Relaxed structures: Im-3m Li(100) on P-3m1 Ni2In3(01-11)

12 cells of Li(100) on 5 of Ni2In3(01-11), with [001] along [1-213]; the film is strained by −0.4% and −1.6% in the plane and +1.9% along its normal. The learned potential PET-MAD placed the film on the substrate, for up to three pairs of terminations. DFT then relaxed up to 6 Å on each side of the interface, with the rest of the substrate held and the rest of the film rigid, and the same atoms of each slab alone.

The interface (In60Li84Ni40), relaxed in r2SCAN+rVV10:
184
Lattice="-2.1885 6.4868 0 -19.6968 -6.4868 0 0 0 35.84" pbc="T T F"
In -19.695 -3.524 6.69
In -15.318 -3.524 6.69
In -10.941 -3.524 6.69
In -8.752 2.963 6.69
In -4.375 2.963 6.69
Ni -17.506 -5.021 7.17
Ni -15.318 1.465 7.17
Ni -10.94 1.465 7.17
Ni -6.563 1.465 7.17
Ni -2.186 1.465 7.17
In -19.694 -6.463 7.323
In -17.506 0.024 7.323
In -13.129 0.023 7.323
In -8.752 0.024 7.323
In -4.374 0.023 7.323
Ni -19.694 -1.173 8.122
Ni -15.317 -1.173 8.122
Ni -10.94 -1.173 8.122
Ni -6.562 -1.173 8.122
Ni -4.374 5.314 8.122
In -17.507 -2.792 8.517
In -13.13 -2.792 8.517
In -8.753 -2.792 8.517
In -6.565 3.695 8.517
In -2.187 3.695 8.517
In -17.509 -5.583 9.687
In -15.32 0.904 9.687
In -10.943 0.904 9.687
In -6.566 0.904 9.687
In -2.189 0.904 9.687
Ni -17.507 -0.698 10.046
Ni -13.13 -0.698 10.046
Ni -8.752 -0.698 10.046
Ni -4.375 -0.698 10.046
Ni -2.187 5.788 10.046
In -19.695 -2.071 10.605
In -15.318 -2.071 10.605
In -10.941 -2.071 10.605
In -6.564 -2.071 10.605
In -4.375 4.416 10.605
Ni -17.506 -3.41 11.224
Ni -13.129 -3.41 11.224
Ni -10.94 3.076 11.224
Ni -6.563 3.076 11.224
Ni -2.186 3.076 11.224
In -19.697 -5.044 11.568
In -15.32 -5.044 11.568
In -13.131 1.442 11.568
In -8.754 1.443 11.568
In -4.377 1.442 11.568
In -17.53 -1.287 12.718
In -13.114 -1.286 12.711
In -8.73 -1.285 12.72
In -4.381 -1.289 12.716
In -2.175 5.206 12.721
Ni -19.697 -2.919 13.1
Ni -15.317 -2.916 13.075
Ni -10.919 -2.919 13.085
Ni -8.735 3.56 13.097
Ni -4.369 3.568 13.082
In -17.513 -4.289 13.681
In -13.127 -4.269 13.685
In -10.917 2.204 13.69
In -6.564 2.189 13.685
In -2.182 2.212 13.705
Ni -13.124 0.869 14.224
Ni -19.694 -5.616 14.282
Ni -17.513 0.856 14.26
Ni -8.741 0.854 14.273
Ni -4.38 0.85 14.261
In -10.922 -0.756 14.635
In -15.331 -0.724 14.589
In -4.376 5.758 14.603
In -19.713 -0.766 14.674
In -6.556 -0.79 14.671
In -15.325 -3.49 15.722
In -10.909 -3.499 15.735
In -4.384 2.985 15.733
In -19.682 -3.517 15.834
In -8.744 2.935 15.852
Ni -17.475 -5.13 16.16
Ni -10.929 1.33 16.166
Ni -6.525 1.333 16.162
Ni -2.203 1.336 16.203
Ni -15.318 1.359 16.171
In -13.097 0.004 16.727
In -17.507 -0.01 16.825
In -8.72 -0.027 16.812
In -4.369 -0.01 16.836
In -19.692 -6.426 16.868
Ni -15.28 -1.337 17.171
Ni -4.364 5.159 17.166
Ni -10.918 -1.399 17.291
Ni -6.562 -1.367 17.322
Ni -19.718 -1.333 17.324
In -13.137 -2.856 17.702
In -17.514 -2.839 17.732
In -6.564 3.594 17.725
In -2.222 3.621 17.678
In -10.913 3.528 17.788
Li -15.325 -4.214 18.44
Li -13.183 2.244 18.417
Li -4.345 2.227 18.475
Li -17.645 -5.541 18.583
Li -15.391 0.794 18.588
Li -10.613 0.758 18.636
Li -6.715 0.997 18.641
Li -2.035 0.85 18.766
Li -19.742 -3.547 19.184
Li -12.924 -0.67 19.311
Li -15.532 -1.755 19.546
Li -5.03 -0.93 19.461
Li -4.345 4.731 19.54
Li -21.31 -1.021 19.623
Li -8.134 -0.997 19.572
Li -8.723 3.013 19.61
Li -18.155 -0.832 19.716
Li -10.677 -1.992 19.952
Li -13.477 -3.197 20.625
Li -17.195 -3.737 20.661
Li -11.69 1.907 20.759
Li -5.862 3.1 20.883
Li -14.624 0.617 21.159
Li -3.908 0.835 21.225
Li -2.347 3.111 21.421
Li -6.848 0.773 21.698
Li -18.367 -6.001 22.025
Li -9.607 0.389 21.994
Li -17.323 1.236 21.972
Li -19.273 -2.461 22.171
Li -8.178 -2.547 22.199
Li -3.81 5.862 22.162
Li -12.504 -0.693 22.273
Li -15.922 -1.715 22.374
Li -5.191 -1.627 22.351
Li -11.448 -3.672 22.541
Li -17.063 -3.832 24.079
Li -13.78 -2.751 24.079
Li -10.497 -1.67 24.079
Li -18.157 -0.589 24.079
Li -7.214 -0.589 24.079
Li -14.874 0.492 24.079
Li -3.932 0.492 24.079
Li -11.591 1.573 24.079
Li -0.649 1.573 24.079
Li -8.309 2.655 24.079
Li -5.026 3.736 24.079
Li -1.743 4.817 24.079
Li -19.253 -2.747 25.794
Li -15.971 -1.666 25.794
Li -12.688 -0.585 25.794
Li -20.348 0.496 25.794
Li -9.405 0.496 25.794
Li -17.065 1.577 25.794
Li -6.122 1.577 25.794
Li -13.782 2.658 25.794
Li -2.839 2.658 25.794
Li -10.499 3.739 25.794
Li -7.216 4.82 25.794
Li -3.934 5.902 25.794
Li -17.065 -3.822 27.511
Li -13.782 -2.741 27.511
Li -10.499 -1.66 27.511
Li -18.159 -0.579 27.511
Li -7.217 -0.579 27.511
Li -14.876 0.503 27.511
Li -3.934 0.502 27.511
Li -11.594 1.584 27.511
Li -0.651 1.584 27.511
Li -8.311 2.665 27.511
Li -5.028 3.746 27.511
Li -1.745 4.827 27.511
Li -18.162 -5.982 29.391
Li -14.879 -4.901 29.391
Li -11.597 -3.82 29.391
Li -19.256 -2.738 29.391
Li -8.314 -2.738 29.391
Li -15.974 -1.657 29.391
Li -5.031 -1.657 29.391
Li -12.691 -0.576 29.391
Li -1.748 -0.576 29.391
Li -9.408 0.505 29.391
Li -6.125 1.586 29.391
Li -2.842 2.667 29.391

The strained slab of Im-3m Li(100) alone (Li84), relaxed in r2SCAN+rVV10:
84
Lattice="-2.1885 6.4868 0 -19.6968 -6.4868 0 0 0 24" pbc="T T F"
Li -18.159 -5.946 6.612
Li -14.876 -4.864 6.612
Li -11.593 -3.783 6.612
Li -19.253 -2.702 6.612
Li -8.31 -2.702 6.612
Li -15.97 -1.621 6.612
Li -5.027 -1.621 6.612
Li -12.687 -0.54 6.612
Li -1.744 -0.54 6.612
Li -9.404 0.541 6.612
Li -6.122 1.622 6.612
Li -2.839 2.704 6.612
Li -17.063 -3.785 8.474
Li -13.78 -2.704 8.474
Li -10.498 -1.623 8.474
Li -18.157 -0.542 8.474
Li -7.215 -0.542 8.474
Li -14.875 0.539 8.474
Li -3.932 0.539 8.474
Li -11.592 1.62 8.474
Li -0.649 1.62 8.474
Li -8.309 2.701 8.474
Li -5.026 3.783 8.474
Li -1.743 4.864 8.474
Li -18.156 -5.951 10.238
Li -14.873 -4.87 10.238
Li -11.59 -3.789 10.238
Li -19.25 -2.708 10.238
Li -8.308 -2.708 10.238
Li -15.968 -1.627 10.238
Li -5.025 -1.627 10.238
Li -12.685 -0.546 10.238
Li -1.742 -0.546 10.238
Li -9.402 0.535 10.238
Li -6.119 1.617 10.238
Li -2.836 2.698 10.238
Li -17.061 -3.792 12
Li -13.778 -2.711 12
Li -10.495 -1.63 12
Li -18.155 -0.549 12
Li -7.212 -0.549 12
Li -14.872 0.532 12
Li -3.929 0.532 12
Li -11.589 1.613 12
Li -0.646 1.613 12
Li -8.306 2.695 12
Li -5.024 3.776 12
Li -1.741 4.857 12
Li -18.157 -5.951 13.715
Li -14.874 -4.87 13.715
Li -11.591 -3.788 13.715
Li -19.251 -2.707 13.715
Li -8.308 -2.707 13.715
Li -15.968 -1.626 13.715
Li -5.026 -1.626 13.715
Li -12.686 -0.545 13.715
Li -1.743 -0.545 13.715
Li -9.403 0.536 13.715
Li -6.12 1.617 13.715
Li -2.837 2.698 13.715
Li -17.063 -3.782 15.433
Li -13.78 -2.701 15.433
Li -10.497 -1.62 15.433
Li -18.157 -0.539 15.433
Li -7.214 -0.539 15.433
Li -14.874 0.542 15.433
Li -3.932 0.542 15.433
Li -11.591 1.624 15.433
Li -0.649 1.624 15.433
Li -8.309 2.705 15.433
Li -5.026 3.786 15.433
Li -1.743 4.867 15.433
Li -18.16 -5.942 17.312
Li -14.877 -4.861 17.312
Li -11.594 -3.78 17.312
Li -19.254 -2.699 17.312
Li -8.312 -2.698 17.312
Li -15.971 -1.617 17.312
Li -5.029 -1.617 17.312
Li -12.689 -0.536 17.312
Li -1.746 -0.536 17.312
Li -9.406 0.545 17.312
Li -6.123 1.626 17.312
Li -2.84 2.707 17.312
